Relaxed structures from a DFT study of interstitial Si at the 90° Shockley partial in Si (Fd-3m)

They can include metastable forms and reference structures, such as a clean host or a free molecule. Learned potentials proposed many of the starting structures, and made any amorphous part.

The defect in the dipole's cell (Si577), relaxed in r2SCAN:
577
Lattice="18.8602 -18.9094 0.0129 21.0645 18.9094 -0.0214 0 0 15.3992" pbc="T T T"
Si 19.64 -16.149 0.015
Si 21.827 -15.346 0.019
Si 15.061 -13.005 0.011
Si 21.736 -12.989 0.016
Si 17.284 -12.208 0.016
Si 23.92 -12.159 0.016
Si 10.538 -9.862 0.022
Si 17.257 -9.843 0.014
Si 23.898 -9.818 0.014
Si 19.484 -9.056 0.015
Si 19.517 -6.696 0.018
Si 26.127 -6.699 0.01
Si 8.261 -5.883 0.011
Si 15.069 -5.901 0.01
Si 21.744 -5.903 0.017
Si 28.34 -5.944 0.031
Si 15.167 -3.535 0.01
Si 21.848 -3.547 0.021
Si 3.688 -2.756 0.018
Si 17.441 -2.761 0.013
Si 24.079 -2.75 0.02
Si 17.733 -0.412 0.021
Si 24.313 -0.398 0.024
Si 1.1 0.4 0.027
Si 19.969 0.395 0.009
Si 26.554 0.391 0.006
Si 20.247 2.745 0.016
Si 26.946 2.732 0.024
Si 7.337 2.791 0.003
Si 13.738 2.892 0.022
Si 22.493 3.546 0.021
Si 15.948 3.598 0.013
Si 16.013 5.933 0.012
Si 22.61 5.904 0.013
Si 29.334 5.861 0.043
Si 18.223 6.704 0.007
Si 24.852 6.686 0.018
Si 31.586 6.651 0.011
Si 18.251 9.049 0.004
Si 11.642 9.063 -0.008
Si 24.889 9.051 0.008
Si 13.852 9.813 0.024
Si 20.458 9.843 0
Si 27.124 9.833 0.017
Si 20.43 12.197 -0.006
Si 27.104 12.207 0.001
Si 16.036 12.914 -0.012
Si 22.636 12.994 -0.007
Si 22.546 15.353 -0.011
Si 18.124 16.125 -0.019
Si 28.39 -3.605 0.053
Si 30.601 -2.892 0.134
Si 3.361 -0.396 0.08
Si 7.631 0.429 0.071
Si 29.254 3.474 0.066
Si 13.837 12.143 0.051
Si 13.344 0.61 0.268
Si 30.998 -0.62 0.542
Si 11.131 0.615 1.26
Si 33.275 -0.586 1.554
Si 11.721 -3.427 1.809
Si 10.573 2.867 1.764
Si 16.312 -16.148 1.927
Si 18.516 -15.346 1.937
Si 18.418 -12.99 1.938
Si 25.022 -12.957 1.926
Si 13.887 -12.264 1.936
Si 20.625 -12.199 1.939
Si 13.887 -9.87 1.93
Si 20.594 -9.843 1.937
Si 27.186 -9.817 1.912
Si 16.128 -9.069 1.942
Si 29.405 -9.097 1.931
Si 9.425 -9.037 1.949
Si 22.802 -9.043 1.94
Si 29.404 -6.778 1.94
Si 16.164 -6.692 1.946
Si 22.832 -6.693 1.941
Si 9.434 -6.635 1.934
Si 18.411 -5.912 1.945
Si 25.047 -5.91 1.935
Si 11.687 -5.827 1.872
Si 25.133 -3.559 1.943
Si 4.84 -3.532 1.947
Si 33.734 -2.87 1.885
Si 20.764 -2.755 1.946
Si 14.057 -2.705 1.914
Si 27.546 -0.422 1.941
Si 23.235 0.406 1.94
Si 37.733 0.406 1.904
Si 16.96 2.747 1.943
Si 4.075 2.762 1.934
Si 32.71 3.373 1.917
Si 19.183 3.542 1.944
Si 6.225 3.61 1.907
Si 12.707 3.727 1.927
Si 32.708 5.793 1.918
Si 19.293 5.897 1.935
Si 25.967 5.893 1.946
Si 12.731 6.035 1.934
Si 14.948 6.729 1.937
Si 21.515 6.697 1.937
Si 8.339 6.77 1.866
Si 28.257 9.045 1.948
Si 14.957 9.055 1.943
Si 21.556 9.055 1.93
Si 17.157 9.833 1.93
Si 23.779 9.849 1.93
Si 17.129 12.173 1.925
Si 23.759 12.213 1.923
Si 19.317 12.982 1.917
Si 25.982 13.012 1.927
Si 19.225 15.333 1.906
Si 21.408 16.142 1.91
Si 21.099 18.502 1.919
Si 31.6 -6.019 2.01
Si 18.514 -3.549 1.951
Si 27.347 -2.784 1.968
Si 7.063 -2.705 1.957
Si 14.524 -0.376 2.014
Si 20.992 -0.4 1.955
Si 4.488 0.417 1.999
Si 16.741 0.394 1.969
Si 30.35 2.634 2.01
Si 23.581 2.752 1.95
Si 25.864 3.524 1.962
Si 28.23 6.652 1.977
Si 31.578 -3.695 2.072
Si 6.799 -0.338 2.108
Si 29.763 0.319 2.293
Si 11.235 -0.344 3.468
Si 34.238 0.333 3.595
Si 36.561 -0.419 3.747
Si 9.465 3.685 3.699
Si 26.087 -9.069 3.845
Si 12.773 -9.038 3.849
Si 12.791 -6.637 3.828
Si 34.813 -3.598 3.84
Si 10.662 -2.65 3.758
Si 1.113 0.407 3.839
Si 26.486 0.372 3.841
Si 33.973 2.697 3.811
Si 13.679 2.78 3.834
Si 36.2 3.525 3.826
Si 9.447 6.01 3.768
Si 20.42 12.19 3.842
Si 27.147 12.26 3.85
Si 16.02 12.963 3.841
Si 22.625 12.986 3.843
Si 22.529 15.342 3.834
Si 18.11 16.146 3.817
Si 19.642 -16.146 3.863
Si 21.828 -15.341 3.868
Si 15.057 -13.017 3.856
Si 21.73 -12.991 3.864
Si 17.282 -12.219 3.861
Si 23.923 -12.193 3.861
Si 10.544 -9.876 3.864
Si 17.258 -9.854 3.862
Si 23.887 -9.851 3.861
Si 19.484 -9.064 3.863
Si 19.519 -6.704 3.864
Si 26.091 -6.742 3.859
Si 28.306 -6.04 3.859
Si 15.053 -5.876 3.869
Si 21.743 -5.907 3.866
Si 8.325 -5.802 3.868
Si 28.323 -3.733 3.87
Si 21.844 -3.553 3.867
Si 15.125 -3.499 3.877
Si 8.315 -3.388 3.856
Si 3.663 -2.763 3.861
Si 24.07 -2.76 3.866
Si 17.417 -2.749 3.878
Si 3.343 -0.403 3.867
Si 17.697 -0.399 3.941
Si 24.269 -0.404 3.864
Si 13.431 0.422 3.909
Si 19.954 0.397 3.906
Si 20.251 2.746 3.872
Si 26.965 2.703 3.895
Si 7.292 2.894 3.86
Si 15.897 3.543 3.863
Si 22.495 3.55 3.871
Si 29.347 5.819 3.914
Si 15.992 5.893 3.86
Si 22.616 5.911 3.862
Si 31.601 6.627 3.856
Si 18.205 6.679 3.859
Si 24.86 6.701 3.864
Si 11.64 6.771 3.856
Si 18.241 9.028 3.85
Si 11.639 9.09 3.862
Si 24.905 9.072 3.855
Si 13.859 9.807 3.872
Si 20.446 9.835 3.852
Si 27.145 9.872 3.862
Si 13.848 12.128 3.895
Si 30.46 -2.877 4.003
Si 29.308 3.416 3.969
Si 7.71 0.606 4.122
Si 29.893 -0.626 4.502
Si 9.91 0.608 5.127
Si 27.693 -0.611 5.565
Si 33.436 -0.431 5.642
Si 10.442 2.853 5.632
Si 11.711 -3.438 5.744
Si 37.692 0.39 5.678
Si 8.353 6.75 5.719
Si 19.223 15.343 5.745
Si 21.104 18.51 5.726
Si 16.292 -16.16 5.777
Si 18.501 -15.36 5.787
Si 18.408 -13.001 5.79
Si 25.019 -12.942 5.8
Si 13.936 -12.213 5.784
Si 20.617 -12.21 5.791
Si 20.584 -9.854 5.791
Si 13.912 -9.837 5.773
Si 27.192 -9.827 5.766
Si 9.429 -9.053 5.793
Si 16.148 -9.053 5.785
Si 22.793 -9.06 5.786
Si 29.399 -9.066 5.797
Si 16.18 -6.686 5.784
Si 22.816 -6.714 5.791
Si 29.399 -6.744 5.804
Si 9.436 -6.65 5.788
Si 31.608 -6.014 5.824
Si 18.424 -5.91 5.789
Si 25.027 -5.942 5.786
Si 11.682 -5.836 5.767
Si 18.53 -3.551 5.791
Si 25.089 -3.607 5.794
Si 4.825 -3.547 5.777
Si 27.299 -2.896 5.781
Si 20.779 -2.754 5.795
Si 33.709 -2.795 5.751
Si 7.033 -2.707 5.771
Si 14.019 -2.7 5.827
Si 21.044 -0.403 5.81
Si 4.33 0.412 5.814
Si 23.274 0.406 5.802
Si 16.943 2.743 5.795
Si 4.076 2.775 5.782
Si 23.584 2.755 5.796
Si 19.175 3.534 5.792
Si 25.857 3.533 5.797
Si 32.851 3.5 5.778
Si 6.232 3.632 5.803
Si 12.654 3.584 5.761
Si 12.698 5.929 5.768
Si 19.29 5.891 5.784
Si 25.964 5.899 5.79
Si 32.78 5.875 5.776
Si 14.915 6.681 5.782
Si 21.514 6.689 5.785
Si 28.222 6.666 5.809
Si 14.943 9.016 5.786
Si 21.554 9.048 5.776
Si 28.255 9.052 5.787
Si 17.145 9.814 5.768
Si 23.777 9.841 5.778
Si 17.125 12.159 5.752
Si 23.754 12.204 5.767
Si 19.311 12.985 5.76
Si 25.974 13 5.77
Si 21.41 16.148 5.754
Si 31.587 -3.691 5.862
Si 6.535 -0.372 5.88
Si 16.58 0.401 5.868
Si 30.624 2.678 5.874
Si 14.259 -0.338 5.959
Si 31.257 0.371 6.093
Si 9.815 -0.373 7.311
Si 34.527 0.362 7.547
Si 34.827 -3.639 7.647
Si 10.411 -2.682 7.599
Si 36.737 -0.418 7.641
Si 26.737 0.34 7.571
Si 9.46 3.677 7.591
Si 9.437 6 7.647
Si 19.636 -16.149 7.715
Si 21.824 -15.346 7.719
Si 15.067 -13.003 7.716
Si 21.734 -12.989 7.717
Si 17.288 -12.207 7.718
Si 23.92 -12.159 7.716
Si 10.549 -9.872 7.721
Si 17.26 -9.841 7.717
Si 23.897 -9.817 7.715
Si 12.785 -9.057 7.701
Si 19.486 -9.054 7.717
Si 26.105 -9.035 7.692
Si 12.816 -6.671 7.679
Si 19.52 -6.694 7.72
Si 26.129 -6.696 7.709
Si 8.262 -5.884 7.711
Si 15.072 -5.9 7.712
Si 21.748 -5.902 7.719
Si 28.344 -5.933 7.727
Si 28.394 -3.589 7.734
Si 8.188 -3.51 7.699
Si 15.171 -3.534 7.713
Si 21.855 -3.543 7.724
Si 3.687 -2.754 7.713
Si 17.446 -2.76 7.719
Si 24.089 -2.751 7.718
Si 17.744 -0.411 7.733
Si 24.43 -0.406 7.662
Si 1.1 0.401 7.705
Si 19.987 0.392 7.728
Si 20.251 2.743 7.719
Si 27.009 2.7 7.68
Si 34.011 2.693 7.704
Si 7.336 2.792 7.703
Si 13.736 2.892 7.723
Si 29.321 3.436 7.735
Si 22.497 3.543 7.72
Si 36.22 3.54 7.699
Si 15.945 3.6 7.715
Si 29.356 5.832 7.718
Si 16.011 5.934 7.712
Si 22.612 5.902 7.713
Si 31.609 6.634 7.705
Si 11.64 6.744 7.689
Si 18.221 6.704 7.704
Si 24.854 6.684 7.715
Si 18.25 9.048 7.694
Si 11.639 9.067 7.697
Si 24.89 9.05 7.706
Si 13.857 9.796 7.708
Si 20.456 9.846 7.696
Si 27.125 9.835 7.712
Si 13.846 12.12 7.72
Si 20.429 12.2 7.684
Si 27.104 12.209 7.699
Si 16.03 12.932 7.669
Si 22.635 12.997 7.69
Si 22.545 15.355 7.68
Si 18.121 16.128 7.669
Si 30.614 -2.871 7.82
Si 3.361 -0.395 7.769
Si 7.631 0.43 7.771
Si 13.341 0.61 7.971
Si 31.162 -0.615 8.25
Si 11.129 0.616 8.961
Si 33.366 -0.618 9.315
Si 11.721 -3.427 9.509
Si 10.571 2.867 9.464
Si 16.313 -16.151 9.643
Si 18.515 -15.347 9.643
Si 18.418 -12.99 9.642
Si 25.021 -12.956 9.627
Si 13.895 -12.261 9.642
Si 20.626 -12.197 9.641
Si 13.893 -9.867 9.634
Si 20.597 -9.841 9.639
Si 27.184 -9.815 9.615
Si 16.132 -9.065 9.644
Si 29.398 -9.085 9.636
Si 9.43 -9.044 9.645
Si 22.806 -9.039 9.642
Si 29.397 -6.762 9.647
Si 16.17 -6.688 9.648
Si 22.839 -6.689 9.643
Si 9.436 -6.639 9.632
Si 18.418 -5.908 9.647
Si 25.054 -5.904 9.637
Si 11.688 -5.827 9.572
Si 25.149 -3.553 9.645
Si 4.837 -3.532 9.645
Si 33.778 -2.91 9.593
Si 14.057 -2.704 9.615
Si 21.073 -0.401 9.649
Si 27.584 -0.432 9.605
Si 23.36 0.39 9.621
Si 37.758 0.406 9.571
Si 23.609 2.744 9.633
Si 4.073 2.763 9.633
Si 16.96 2.751 9.644
Si 32.723 3.367 9.627
Si 19.184 3.544 9.642
Si 25.891 3.501 9.621
Si 6.224 3.611 9.607
Si 12.705 3.728 9.627
Si 32.723 5.787 9.629
Si 19.292 5.899 9.632
Si 25.98 5.877 9.628
Si 12.73 6.035 9.634
Si 14.947 6.731 9.637
Si 21.516 6.698 9.634
Si 8.338 6.771 9.568
Si 28.262 9.039 9.634
Si 14.956 9.056 9.64
Si 21.554 9.057 9.626
Si 17.158 9.829 9.618
Si 23.778 9.849 9.627
Si 17.134 12.166 9.599
Si 23.757 12.213 9.62
Si 19.321 12.975 9.609
Si 25.981 13.011 9.624
Si 19.235 15.323 9.588
Si 21.413 16.142 9.602
Si 21.116 18.502 9.6
Si 31.617 -6.078 9.677
Si 31.634 -3.774 9.698
Si 18.527 -3.544 9.654
Si 20.782 -2.751 9.651
Si 27.366 -2.781 9.66
Si 7.061 -2.705 9.655
Si 14.524 -0.376 9.715
Si 4.483 0.417 9.695
Si 16.74 0.397 9.671
Si 30.371 2.651 9.715
Si 28.24 6.645 9.651
Si 6.795 -0.338 9.805
Si 29.768 0.345 9.814
Si 11.231 -0.344 11.166
Si 34.43 0.305 11.277
Si 9.463 3.685 11.399
Si 26.095 -9.052 11.548
Si 12.773 -9.036 11.549
Si 12.792 -6.636 11.528
Si 34.866 -3.662 11.522
Si 10.66 -2.651 11.456
Si 36.693 -0.448 11.455
Si 1.112 0.406 11.537
Si 33.933 2.652 11.544
Si 13.679 2.78 11.533
Si 36.181 3.522 11.537
Si 9.446 6.009 11.468
Si 18.239 9.031 11.546
Si 24.906 9.064 11.547
Si 20.42 12.188 11.541
Si 27.146 12.255 11.545
Si 16.043 12.916 11.532
Si 22.625 12.985 11.542
Si 22.527 15.341 11.533
Si 18.151 16.112 11.519
Si 19.646 -16.145 11.565
Si 21.831 -15.339 11.57
Si 15.056 -13.019 11.564
Si 21.734 -12.987 11.565
Si 17.28 -12.216 11.566
Si 23.926 -12.185 11.562
Si 10.546 -9.877 11.566
Si 17.262 -9.851 11.564
Si 23.896 -9.84 11.562
Si 19.488 -9.058 11.564
Si 19.529 -6.698 11.566
Si 26.108 -6.718 11.563
Si 28.317 -5.983 11.572
Si 15.054 -5.874 11.569
Si 21.755 -5.897 11.568
Si 8.323 -5.804 11.564
Si 28.363 -3.657 11.585
Si 15.128 -3.497 11.576
Si 21.87 -3.542 11.572
Si 8.312 -3.389 11.554
Si 30.577 -3.001 11.635
Si 3.661 -2.765 11.561
Si 17.421 -2.747 11.575
Si 24.104 -2.744 11.574
Si 3.342 -0.404 11.566
Si 17.715 -0.398 11.63
Si 24.38 -0.395 11.588
Si 13.426 0.423 11.607
Si 19.983 0.395 11.584
Si 26.637 0.389 11.585
Si 20.261 2.747 11.563
Si 26.962 2.733 11.583
Si 7.291 2.894 11.559
Si 15.896 3.548 11.563
Si 22.51 3.543 11.556
Si 29.267 3.469 11.632
Si 15.99 5.899 11.561
Si 22.621 5.906 11.554
Si 29.345 5.851 11.602
Si 31.606 6.629 11.562
Si 18.205 6.682 11.556
Si 24.867 6.69 11.551
Si 11.639 6.772 11.555
Si 11.638 9.092 11.561
Si 13.86 9.804 11.574
Si 20.447 9.834 11.551
Si 27.146 9.864 11.554
Si 13.855 12.123 11.594
Si 30.558 -0.703 11.729
Si 7.705 0.604 11.823
Si 32.1 0.765 12.423
Si 9.907 0.608 12.827
Si 10.441 2.852 13.331
Si 11.71 -3.438 13.442
Si 33.781 -2.907 13.443
Si 33.668 -0.582 13.367
Si 37.728 0.394 13.409
Si 8.354 6.751 13.418
Si 21.126 18.51 13.442
Si 16.295 -16.157 13.474
Si 18.504 -15.357 13.489
Si 18.412 -12.997 13.49
Si 25.021 -12.942 13.499
Si 13.914 -12.229 13.485
Si 20.622 -12.201 13.491
Si 13.904 -9.848 13.471
Si 20.594 -9.843 13.491
Si 27.194 -9.825 13.465
Si 16.141 -9.058 13.484
Si 29.399 -9.061 13.494
Si 9.425 -9.049 13.49
Si 22.805 -9.041 13.486
Si 16.178 -6.689 13.482
Si 22.839 -6.688 13.492
Si 29.402 -6.738 13.504
Si 9.433 -6.648 13.486
Si 31.616 -6.022 13.534
Si 18.423 -5.91 13.487
Si 25.055 -5.897 13.489
Si 11.681 -5.835 13.466
Si 4.822 -3.55 13.477
Si 18.532 -3.552 13.487
Si 25.156 -3.546 13.501
Si 20.782 -2.752 13.49
Si 27.383 -2.782 13.516
Si 7.031 -2.709 13.47
Si 14.017 -2.699 13.523
Si 21.052 -0.402 13.497
Si 27.688 -0.435 13.544
Si 4.324 0.41 13.518
Si 23.285 0.408 13.49
Si 16.947 2.744 13.49
Si 4.077 2.774 13.482
Si 23.581 2.758 13.494
Si 32.742 3.447 13.487
Si 19.18 3.536 13.485
Si 25.848 3.541 13.498
Si 6.233 3.632 13.502
Si 12.654 3.583 13.459
Si 12.699 5.928 13.466
Si 19.291 5.894 13.481
Si 25.96 5.904 13.489
Si 32.748 5.855 13.499
Si 14.914 6.688 13.487
Si 21.518 6.687 13.48
Si 28.217 6.673 13.511
Si 14.94 9.026 13.497
Si 21.555 9.047 13.474
Si 28.251 9.055 13.487
Si 17.148 9.806 13.474
Si 23.779 9.836 13.474
Si 17.132 12.145 13.463
Si 23.753 12.2 13.466
Si 19.317 12.974 13.468
Si 25.974 12.995 13.469
Si 19.236 15.328 13.461
Si 21.417 16.145 13.461
Si 31.62 -3.703 13.583
Si 6.53 -0.374 13.581
Si 16.582 0.402 13.553
Si 30.428 2.649 13.554
Si 14.26 -0.338 13.652
Si 29.966 0.293 13.891
Si 9.814 -0.374 15.011
Si 10.41 -2.682 15.298
Si 34.55 0.379 15.276
Si 9.461 3.676 15.29
Si 9.438 5.999 15.345
Si 12.778 -9.059 15.398
Si 26.104 -9.037 15.39
Si 12.813 -6.673 15.377
Si 34.84 -3.667 15.385
Si 8.188 -3.51 15.398
Si 36.75 -0.418 15.363
Si 33.984 2.696 15.387
Si 36.203 3.54 15.386
Si 11.643 6.74 15.385
